Relaxed structures from a DFT study of Al(CH3CH(CH2)CH3)I2 adsorbed on Al-terminated θ-CuAl2(001)

They can include metastable forms and reference structures, such as a clean host or a free molecule. Learned potentials proposed many of the starting structures, and made any amorphous part.

A slab (Al65C4Cu24H9I2), relaxed in rev-vdW-DF2 with the first 48 atoms held:
104
Lattice="12.0884 0 0 0 12.0884 0 0 0 25" pbc="T T F"
Al 3.979 0.957 6
Al 10.023 0.957 6
Al 0.957 2.065 6
Al 7.001 2.065 6
Al 5.088 3.979 6
Al 11.132 3.979 6
Al 2.065 5.088 6
Al 8.11 5.088 6
Al 3.979 7.001 6
Al 10.023 7.001 6
Al 0.957 8.11 6
Al 7.001 8.11 6
Al 5.088 10.023 6
Al 11.132 10.023 6
Al 2.065 11.132 6
Al 8.11 11.132 6
Cu 0 0 7.218
Cu 6.044 0 7.218
Cu 3.022 3.022 7.218
Cu 9.066 3.022 7.218
Cu 0 6.044 7.218
Cu 6.044 6.044 7.218
Cu 3.022 9.066 7.218
Cu 9.066 9.066 7.218
Al 2.065 0.957 8.435
Al 8.11 0.957 8.435
Al 5.088 2.065 8.435
Al 11.132 2.065 8.435
Al 0.957 3.979 8.435
Al 7.001 3.979 8.435
Al 3.979 5.088 8.435
Al 10.023 5.088 8.435
Al 2.065 7.001 8.435
Al 8.11 7.001 8.435
Al 5.088 8.11 8.435
Al 11.132 8.11 8.435
Al 0.957 10.023 8.435
Al 7.001 10.023 8.435
Al 3.979 11.132 8.435
Al 10.023 11.132 8.435
Cu 0 0 9.653
Cu 6.044 0 9.653
Cu 3.022 3.022 9.653
Cu 9.066 3.022 9.653
Cu 0 6.044 9.653
Cu 6.044 6.044 9.653
Cu 3.022 9.066 9.653
Cu 9.066 9.066 9.653
Al 3.981 0.939 10.831
Al 10.007 0.963 10.813
Al 0.944 2.078 10.816
Al 6.997 2.085 10.788
Al 5.114 3.97 10.798
Al 11.128 3.982 10.836
Al 2.085 5.1 10.795
Al 8.084 5.106 10.848
Al 3.988 6.996 10.845
Al 9.979 6.991 10.778
Al 0.942 8.115 10.809
Al 5.117 9.985 10.781
Al 11.138 10.011 10.82
Al 2.081 11.129 10.82
Al 8.109 11.151 10.816
Al 7.015 8.087 10.858
Cu 6.049 0.002 12.123
Cu 3.039 2.991 12.122
Cu 9.06 3.076 12.141
Cu 12.067 6.035 12.118
Cu 3.032 9.027 12.132
Cu 9.056 9.099 12.111
Cu 0.002 12.08 12.131
Cu 6.045 6.049 12.151
Al 5.235 2.187 13.032
Al 9.868 5.294 13.023
Al 2.133 0.87 13.084
Al 8.103 1.009 13.127
Al 11.169 2.106 13.101
Al 0.956 3.954 13.104
Al 3.955 5.072 13.098
Al 2.077 6.921 13.079
Al 11.112 8.115 13.095
Al 6.887 9.942 13.05
Al 0.911 9.951 13.092
Al 3.992 11.092 13.117
Al 9.951 11.224 13.075
Al 7.071 4.077 13.341
Al 5.017 8.045 13.317
Al 7.956 7.236 13.381
H 9.474 9.361 15.595
Al 7.367 7.193 15.892
H 10.273 6.905 15.996
I 7.359 4.435 16.101
I 4.665 7.654 16.079
C 9.79 9.577 16.633
H 10.839 9.911 16.598
C 10.529 7.199 17.033
H 11.589 7.498 17.037
H 9.174 10.415 16.997
C 9.623 8.336 17.513
C 8.148 7.902 17.583
H 10.422 6.302 17.662
H 7.519 8.752 17.905
H 8.016 7.115 18.348
H 9.95 8.611 18.535

A slab (Al65C4Cu24H9I2), relaxed in rev-vdW-DF2 with the first 48 atoms held:
104
Lattice="12.0884 0 0 0 12.0884 0 0 0 25" pbc="T T F"
Al 3.979 0.957 6
Al 10.023 0.957 6
Al 0.957 2.065 6
Al 7.001 2.065 6
Al 5.088 3.979 6
Al 11.132 3.979 6
Al 2.065 5.088 6
Al 8.11 5.088 6
Al 3.979 7.001 6
Al 10.023 7.001 6
Al 0.957 8.11 6
Al 7.001 8.11 6
Al 5.088 10.023 6
Al 11.132 10.023 6
Al 2.065 11.132 6
Al 8.11 11.132 6
Cu 0 0 7.218
Cu 6.044 0 7.218
Cu 3.022 3.022 7.218
Cu 9.066 3.022 7.218
Cu 0 6.044 7.218
Cu 6.044 6.044 7.218
Cu 3.022 9.066 7.218
Cu 9.066 9.066 7.218
Al 2.065 0.957 8.435
Al 8.11 0.957 8.435
Al 5.088 2.065 8.435
Al 11.132 2.065 8.435
Al 0.957 3.979 8.435
Al 7.001 3.979 8.435
Al 3.979 5.088 8.435
Al 10.023 5.088 8.435
Al 2.065 7.001 8.435
Al 8.11 7.001 8.435
Al 5.088 8.11 8.435
Al 11.132 8.11 8.435
Al 0.957 10.023 8.435
Al 7.001 10.023 8.435
Al 3.979 11.132 8.435
Al 10.023 11.132 8.435
Cu 0 0 9.653
Cu 6.044 0 9.653
Cu 3.022 3.022 9.653
Cu 9.066 3.022 9.653
Cu 0 6.044 9.653
Cu 6.044 6.044 9.653
Cu 3.022 9.066 9.653
Cu 9.066 9.066 9.653
Al 3.983 0.961 10.838
Al 10.011 0.952 10.822
Al 0.966 2.079 10.814
Al 6.992 2.109 10.777
Al 5.107 4.004 10.849
Al 11.154 3.977 10.814
Al 2.086 5.09 10.788
Al 3.97 6.974 10.798
Al 9.986 6.974 10.778
Al 0.939 8.107 10.832
Al 6.995 8.101 10.845
Al 5.099 10.003 10.794
Al 11.129 10.007 10.821
Al 2.077 11.144 10.817
Al 8.114 11.148 10.809
Al 8.088 5.075 10.855
Cu 6.034 0.021 12.117
Cu 3.082 3.028 12.145
Cu 9.102 3.035 12.111
Cu 0.006 6.037 12.123
Cu 2.99 9.047 12.122
Cu 9.028 9.06 12.13
Cu 12.08 12.085 12.132
Cu 6.051 6.043 12.151
Al 5.301 2.221 13.027
Al 9.942 5.207 13.04
Al 2.19 6.85 13.034
Al 2.105 0.919 13.104
Al 8.107 0.986 13.101
Al 11.227 2.138 13.076
Al 1.013 3.984 13.13
Al 5.071 8.133 13.098
Al 11.088 8.09 13.121
Al 0.866 9.951 13.084
Al 6.919 10.01 13.075
Al 3.951 11.132 13.102
Al 9.944 11.185 13.089
Al 4.083 5.017 13.347
Al 8.049 7.074 13.314
Al 7.242 4.135 13.383
H 9.13 2.383 15.589
Al 7.203 4.732 15.891
H 10.14 4.725 16.02
I 4.457 4.746 16.121
I 7.661 7.447 16.061
H 10.397 1.677 16.621
C 9.388 2.121 16.632
H 8.678 1.347 16.965
H 11.374 4.003 17.078
C 10.349 4.407 17.061
C 9.328 3.364 17.523
C 7.902 3.939 17.581
H 10.323 5.31 17.69
H 7.191 3.151 17.889
H 7.839 4.729 18.351
H 9.614 3.051 18.546

A slab (Al65C4Cu24H9I2), relaxed in rev-vdW-DF2 with the first 48 atoms held:
104
Lattice="12.0884 0 0 0 12.0884 0 0 0 25" pbc="T T F"
Al 3.979 0.957 6
Al 10.023 0.957 6
Al 0.957 2.065 6
Al 7.001 2.065 6
Al 5.088 3.979 6
Al 11.132 3.979 6
Al 2.065 5.088 6
Al 8.11 5.088 6
Al 3.979 7.001 6
Al 10.023 7.001 6
Al 0.957 8.11 6
Al 7.001 8.11 6
Al 5.088 10.023 6
Al 11.132 10.023 6
Al 2.065 11.132 6
Al 8.11 11.132 6
Cu 0 0 7.218
Cu 6.044 0 7.218
Cu 3.022 3.022 7.218
Cu 9.066 3.022 7.218
Cu 0 6.044 7.218
Cu 6.044 6.044 7.218
Cu 3.022 9.066 7.218
Cu 9.066 9.066 7.218
Al 2.065 0.957 8.435
Al 8.11 0.957 8.435
Al 5.088 2.065 8.435
Al 11.132 2.065 8.435
Al 0.957 3.979 8.435
Al 7.001 3.979 8.435
Al 3.979 5.088 8.435
Al 10.023 5.088 8.435
Al 2.065 7.001 8.435
Al 8.11 7.001 8.435
Al 5.088 8.11 8.435
Al 11.132 8.11 8.435
Al 0.957 10.023 8.435
Al 7.001 10.023 8.435
Al 3.979 11.132 8.435
Al 10.023 11.132 8.435
Cu 0 0 9.653
Cu 6.044 0 9.653
Cu 3.022 3.022 9.653
Cu 9.066 3.022 9.653
Cu 0 6.044 9.653
Cu 6.044 6.044 9.653
Cu 3.022 9.066 9.653
Cu 9.066 9.066 9.653
Al 3.96 0.959 10.832
Al 10.018 0.966 10.845
Al 0.92 2.092 10.778
Al 6.992 2.092 10.797
Al 5.108 3.977 10.789
Al 2.088 5.089 10.814
Al 8.129 5.062 10.849
Al 3.988 6.987 10.814
Al 10.015 6.958 10.777
Al 0.945 8.114 10.822
Al 7.005 8.105 10.838
Al 5.099 10.011 10.817
Al 11.136 10.006 10.809
Al 2.062 11.148 10.822
Al 8.121 11.152 10.794
Al 11.11 3.991 10.855
Cu 6.012 0.019 12.122
Cu 12.05 0.006 12.131
Cu 3.028 3.03 12.123
Cu 0.036 6.031 12.111
Cu 6.104 6.038 12.145
Cu 9.056 9.045 12.117
Cu 3.013 9.07 12.132
Cu 9.073 3.023 12.151
Al 5.212 2.216 13.035
Al 0.876 3.859 13.041
Al 8.324 6.845 13.027
Al 8.093 0.933 13.098
Al 2.021 0.976 13.121
Al 4.035 5.082 13.13
Al 2.161 6.928 13.076
Al 5.127 8.146 13.104
Al 11.128 8.079 13.102
Al 0.877 9.968 13.089
Al 6.973 10.023 13.102
Al 9.941 11.145 13.074
Al 3.888 11.204 13.084
Al 11.07 1.992 13.314
Al 7.106 4.049 13.347
Al 10.265 4.93 13.384
H 0.1 6.647 15.587
Al 10.226 4.329 15.891
H 1.078 4.297 16.046
I 10.676 1.613 16.06
I 7.48 4.321 16.121
C 0.351 6.914 16.631
H 1.364 7.347 16.626
H 11.735 7.698 16.951
C 1.282 4.621 17.086
H 2.311 5.013 17.108
C 0.269 5.679 17.53
C 10.924 5.12 17.581
H 1.239 3.723 17.721
H 10.22 5.918 17.881
H 10.847 4.336 18.355
H 0.55 5.997 18.553

A slab (Al65C4Cu24H9I2), relaxed in rev-vdW-DF2 with the first 48 atoms held:
104
Lattice="12.0884 0 0 0 12.0884 0 0 0 25" pbc="T T F"
Al 3.979 0.957 6
Al 10.023 0.957 6
Al 0.957 2.065 6
Al 7.001 2.065 6
Al 5.088 3.979 6
Al 11.132 3.979 6
Al 2.065 5.088 6
Al 8.11 5.088 6
Al 3.979 7.001 6
Al 10.023 7.001 6
Al 0.957 8.11 6
Al 7.001 8.11 6
Al 5.088 10.023 6
Al 11.132 10.023 6
Al 2.065 11.132 6
Al 8.11 11.132 6
Cu 0 0 7.218
Cu 6.044 0 7.218
Cu 3.022 3.022 7.218
Cu 9.066 3.022 7.218
Cu 0 6.044 7.218
Cu 6.044 6.044 7.218
Cu 3.022 9.066 7.218
Cu 9.066 9.066 7.218
Al 2.065 0.957 8.435
Al 8.11 0.957 8.435
Al 5.088 2.065 8.435
Al 11.132 2.065 8.435
Al 0.957 3.979 8.435
Al 7.001 3.979 8.435
Al 3.979 5.088 8.435
Al 10.023 5.088 8.435
Al 2.065 7.001 8.435
Al 8.11 7.001 8.435
Al 5.088 8.11 8.435
Al 11.132 8.11 8.435
Al 0.957 10.023 8.435
Al 7.001 10.023 8.435
Al 3.979 11.132 8.435
Al 10.023 11.132 8.435
Cu 0 0 9.653
Cu 6.044 0 9.653
Cu 3.022 3.022 9.653
Cu 9.066 3.022 9.653
Cu 0 6.044 9.653
Cu 6.044 6.044 9.653
Cu 3.022 9.066 9.653
Cu 9.066 9.066 9.653
Al 3.983 0.96 10.835
Al 10.011 0.952 10.822
Al 0.964 2.076 10.816
Al 6.996 2.106 10.787
Al 11.155 3.974 10.816
Al 2.086 5.09 10.791
Al 8.093 5.081 10.844
Al 3.968 6.976 10.797
Al 9.989 6.978 10.778
Al 0.939 8.105 10.832
Al 6.995 8.102 10.844
Al 5.099 10.004 10.797
Al 11.129 10.005 10.823
Al 2.077 11.144 10.819
Al 8.114 11.149 10.815
Al 5.108 4.001 10.855
Cu 6.04 0.017 12.119
Cu 3.077 3.028 12.143
Cu 9.107 3.035 12.104
Cu 0.003 6.033 12.125
Cu 6.044 6.049 12.143
Cu 2.99 9.049 12.123
Cu 9.028 9.061 12.137
Cu 12.08 12.081 12.131
Al 5.282 2.202 13.032
Al 9.931 5.21 13.035
Al 2.184 6.854 13.039
Al 2.103 0.921 13.107
Al 8.105 1.002 13.124
Al 11.215 2.123 13.089
Al 1.002 3.972 13.124
Al 5.066 8.128 13.104
Al 11.089 8.087 13.124
Al 0.866 9.948 13.085
Al 6.915 10.002 13.079
Al 3.952 11.135 13.102
Al 9.943 11.193 13.091
Al 7.219 4.121 13.326
Al 4.074 5.02 13.345
Al 8.038 7.071 13.321
H 9.319 2.64 15.789
Al 7.186 4.691 15.825
H 10.154 4.989 16.029
I 4.459 4.709 16.124
I 7.666 7.377 16.098
H 11.438 3.814 16.404
C 10.458 4.194 16.733
C 9.421 3.071 16.809
C 8.043 3.608 17.246
H 10.88 1.548 17.387
H 7.354 2.765 17.439
C 9.91 1.946 17.726
H 10.588 4.669 17.72
H 9.191 1.114 17.751
H 8.134 4.161 18.198
H 10.035 2.314 18.757

A slab (Al65C4Cu24H9I2), relaxed in rev-vdW-DF2 with the first 48 atoms held:
104
Lattice="12.0884 0 0 0 12.0884 0 0 0 25" pbc="T T F"
Al 3.979 0.957 6
Al 10.023 0.957 6
Al 0.957 2.065 6
Al 7.001 2.065 6
Al 5.088 3.979 6
Al 11.132 3.979 6
Al 2.065 5.088 6
Al 8.11 5.088 6
Al 3.979 7.001 6
Al 10.023 7.001 6
Al 0.957 8.11 6
Al 7.001 8.11 6
Al 5.088 10.023 6
Al 11.132 10.023 6
Al 2.065 11.132 6
Al 8.11 11.132 6
Cu 0 0 7.218
Cu 6.044 0 7.218
Cu 3.022 3.022 7.218
Cu 9.066 3.022 7.218
Cu 0 6.044 7.218
Cu 6.044 6.044 7.218
Cu 3.022 9.066 7.218
Cu 9.066 9.066 7.218
Al 2.065 0.957 8.435
Al 8.11 0.957 8.435
Al 5.088 2.065 8.435
Al 11.132 2.065 8.435
Al 0.957 3.979 8.435
Al 7.001 3.979 8.435
Al 3.979 5.088 8.435
Al 10.023 5.088 8.435
Al 2.065 7.001 8.435
Al 8.11 7.001 8.435
Al 5.088 8.11 8.435
Al 11.132 8.11 8.435
Al 0.957 10.023 8.435
Al 7.001 10.023 8.435
Al 3.979 11.132 8.435
Al 10.023 11.132 8.435
Cu 0 0 9.653
Cu 6.044 0 9.653
Cu 3.022 3.022 9.653
Cu 9.066 3.022 9.653
Cu 0 6.044 9.653
Cu 6.044 6.044 9.653
Cu 3.022 9.066 9.653
Cu 9.066 9.066 9.653
Al 3.969 0.949 10.821
Al 10.027 0.96 10.831
Al 0.947 2.11 10.788
Al 7.004 2.08 10.818
Al 5.105 3.978 10.818
Al 2.048 5.08 10.846
Al 8.127 5.091 10.79
Al 3.944 6.975 10.785
Al 10.011 6.977 10.799
Al 0.952 8.103 10.844
Al 6.984 8.107 10.832
Al 5.086 10.007 10.821
Al 11.144 10.004 10.798
Al 2.072 11.144 10.813
Al 8.123 11.144 10.817
Al 11.149 4.004 10.854
Cu 6.039 -0.001 12.13
Cu 12.086 0.019 12.119
Cu 3.055 3.028 12.103
Cu 9.111 3.03 12.141
Cu 6.041 6.038 12.125
Cu 12.084 6.053 12.142
Cu 2.984 9.052 12.137
Cu 9.036 9.05 12.124
Al 11.312 2.2 13.025
Al 8.224 6.857 13.037
Al 8.154 0.916 13.101
Al 2.082 0.973 13.099
Al 5.163 2.127 13.093
Al 7.038 3.978 13.125
Al 3.889 5.192 13.051
Al 5.054 8.1 13.118
Al 11.116 8.136 13.103
Al 0.88 10.008 13.085
Al 6.918 9.959 13.086
Al 10.004 11.133 13.107
Al 3.917 11.172 13.099
Al 1.157 4.116 13.314
Al 10.112 5.022 13.34
Al 1.995 7.06 13.32
H 2.624 2.136 15.74
Al 1.13 4.675 15.815
H 0.161 1.854 16.118
I 10.488 4.743 16.117
I 1.653 7.345 16.111
H 1.038 0.341 16.453
C 0.905 1.384 16.784
C 2.234 2.143 16.782
C 2.049 3.612 17.213
H 3.418 0.381 17.305
H 3.036 4.089 17.36
C 3.269 1.418 17.648
H 4.242 1.931 17.617
H 0.472 1.365 17.798
H 1.53 3.663 18.187
H 2.938 1.383 18.698
